Relaxed surfaces of ZnBe4Te5 (I-4)

Miller indices refer to the conventional cell with roughly a = 9.1 Å, c = 5.7 Å. A slab's termination, or an adsorbate's site, needn't be the most stable one. Unless it was free, the lattice is the bulk crystal's, which may come from another functional.

A (120) slab (24 Be, 30 Te and 6 Zn atoms), relaxed in r2SCAN:
60
Lattice="5.753 0 0 0 20.3061 0 0 0 24.6103" pbc="T T F"
Te 1.586 0.055 6.944
Te 1.335 12.02 7.043
Te 1.301 16.395 7.061
Te 1.428 4.069 7.161
Te 1.46 8.086 7.16
Be 2.574 2.069 7.731
Zn 2.526 14.215 7.656
Be 2.548 18.319 7.693
Be 2.57 6.071 7.774
Be 2.556 10.105 7.751
Zn 0.135 0.007 9.145
Be 0.078 4.065 9.214
Te 4.473 6.105 9.192
Be 0.073 8.147 9.187
Be 0.105 12.139 9.168
Be 0.091 16.256 9.193
Te 4.336 2.126 9.316
Te 4.389 10.143 9.281
Te 4.504 14.201 9.317
Te 4.325 18.195 9.274
Te 1.597 12.196 11.152
Te 1.517 16.249 11.241
Te 1.419 3.96 11.299
Zn 2.942 6.093 11.342
Te 1.404 8.22 11.274
Be 2.935 10.143 11.291
Be 2.971 14.244 11.261
Be 2.969 18.254 11.33
Be 2.96 2.036 11.369
Te 1.606 20.298 11.357
Be 0.083 16.239 13.242
Be 0.093 0.021 13.281
Be 0.094 4.031 13.349
Be 0.059 8.133 13.319
Te 4.28 10.056 13.336
Zn 0.066 12.183 13.269
Te 4.295 14.316 13.312
Te 4.483 18.284 13.254
Te 4.394 2.026 13.37
Te 4.474 6.08 13.458
Te 1.448 0.081 15.337
Te 1.628 4.075 15.293
Te 1.512 8.132 15.329
Te 1.46 16.15 15.295
Be 2.967 2.019 15.417
Be 2.982 6.136 15.442
Be 2.95 10.129 15.424
Te 1.597 12.171 15.418
Be 2.954 14.21 15.396
Zn 3.012 18.269 15.465
Be 5.447 12.204 16.836
Be 5.432 8.17 16.859
Be 5.451 16.207 16.88
Be 5.424 20.263 16.917
Zn 5.402 4.061 16.954
Te 4.305 14.206 17.449
Te 4.177 1.88 17.549
Te 4.337 10.189 17.45
Te 4.211 6.255 17.567
Te 4.462 18.22 17.667

A (312) slab (24 Be, 30 Te and 6 Zn atoms), relaxed in r2SCAN with the first 20 atoms held:
60
Lattice="7.0362 0 0 2.3323 16.5891 0 0 0 24.65" pbc="T T F"
Te 2.288 9.063 11.195
Zn 0 0 11.304
Te 7.017 2.622 11.315
Be 4.663 3.328 11.289
Be 2.326 6.608 11.31
Be 7.047 9.974 11.29
Te 7.026 12.442 11.304
Be 4.701 13.267 11.327
Te 4.804 15.715 11.284
Te 4.629 5.779 11.423
Te 3.463 2.43 13.227
Be 1.187 3.341 13.322
Te 1.166 5.809 13.336
Te 5.98 9.082 13.316
Zn 3.508 9.956 13.336
Te 3.489 12.578 13.347
Be 8.171 13.285 13.321
Be 5.834 16.565 13.343
Be 5.877 6.634 13.359
Te 8.137 15.735 13.455
Te 4.667 5.761 6.952
Te 2.425 9.126 7.138
Te 7.269 12.42 7.071
Te 4.719 15.991 7.096
Te 7.066 2.567 7.198
Be 0.279 0.269 7.749
Be 4.959 3.537 7.744
Be 2.685 6.822 7.714
Be 7.397 10.154 7.748
Zn 5.021 13.508 7.682
Be 3.509 0.008 9.197
Be 1.17 3.307 9.249
Zn 5.803 6.596 9.185
Be 3.472 9.944 9.21
Be 8.171 13.22 9.216
Te 8.127 15.695 9.151
Te 3.499 2.477 9.299
Te 1.26 5.748 9.281
Te 5.828 9.228 9.281
Te 3.44 12.397 9.39
Te 7.111 2.444 15.317
Te 6.962 12.378 15.255
Te 4.642 5.908 15.363
Be 2.289 6.64 15.414
Be 7.005 9.927 15.412
Be 4.677 13.269 15.41
Te 4.657 15.751 15.371
Zn 4.617 3.279 15.46
Te 2.272 9.094 15.489
Be 9.36 16.581 15.454
Be 3.777 0.268 16.923
Be 1.46 3.523 16.909
Be 6.179 6.879 16.879
Be 3.86 10.15 16.904
Zn 8.53 13.525 16.951
Te 1.202 5.826 17.468
Te 5.937 9.163 17.492
Te 3.748 12.441 17.528
Te 8.24 16.002 17.566
Te 3.449 2.492 17.692

A (130) slab (32 Be, 40 Te and 8 Zn atoms), relaxed in r2SCAN with the first 30 atoms held:
80
Lattice="11.5061 0 0 2.8765 14.3586 0 0 0 25.7469" pbc="T T F"
Te 7.283 11.798 10.767
Te 13.036 11.798 10.767
Be 2.882 13.815 11.146
Be 8.635 13.815 11.146
Te 4.315 1.436 11.438
Te 10.068 1.436 11.438
Be 5.759 3.416 11.73
Be 11.512 3.416 11.73
Te 4.407 5.433 12.108
Te 10.16 5.433 12.108
Be 5.748 7.471 12.33
Be 11.501 7.471 12.33
Te 4.223 9.38 12.563
Te 9.976 9.38 12.563
Zn 5.753 11.487 12.873
Zn 11.506 11.487 12.873
Te 4.223 13.593 13.184
Te 9.976 13.593 13.184
Be 2.871 1.144 13.417
Be 8.624 1.144 13.417
Te 1.53 3.183 13.639
Te 7.283 3.183 13.639
Be 2.882 5.2 14.017
Be 8.635 5.2 14.017
Te 1.438 7.179 14.309
Te 7.191 7.179 14.309
Be 2.882 9.159 14.601
Be 8.635 9.159 14.601
Te 7.283 11.176 14.98
Te 13.036 11.176 14.98
Te 4.101 2.063 7.285
Te 9.705 2.268 7.261
Te 4.351 6.091 7.704
Te 10.092 6.151 7.736
Zn 11.534 0.742 7.789
Be 5.219 3.898 8.119
Be 11.055 4.048 8.187
Te 4.202 9.995 8.436
Te 9.985 10.071 8.479
Be 5.372 7.937 8.745
Be 11.119 8.014 8.778
Te 10.005 14.029 9.105
Be 3.054 1.771 9.345
Be 5.45 11.768 9.284
Te 4.531 13.998 9.292
Be 11.107 11.974 9.374
Be 8.531 1.623 9.457
Te 1.346 3.617 9.702
Te 7.075 3.619 9.683
Zn 2.951 5.727 9.893
Zn 8.659 5.707 9.928
Te 7.134 7.829 10.327
Te 12.894 7.823 10.333
Be 2.871 9.761 10.518
Be 8.647 9.753 10.511
Be 2.867 13.215 15.225
Be 8.65 13.219 15.239
Te 4.261 0.79 15.416
Te 10.013 0.789 15.417
Zn 11.533 2.916 15.815
Zn 5.827 2.881 15.856
Te 4.225 4.998 16.043
Te 9.948 4.997 16.067
Be 11.404 6.996 16.29
Be 5.934 6.835 16.402
Be 11.104 11.005 16.373
Te 4.536 8.972 16.455
Be 5.452 11.201 16.462
Te 10.002 8.948 16.641
Be 8.237 0.625 16.986
Be 2.501 0.654 16.985
Te 9.988 12.91 17.267
Te 4.199 12.971 17.311
Be 2.428 4.596 17.563
Be 8.091 4.687 17.627
Te 1.457 2.499 18.02
Te 7.231 2.487 18.033
Zn 2.894 7.897 17.957
Te 12.577 6.368 18.49
Te 6.976 6.525 18.462
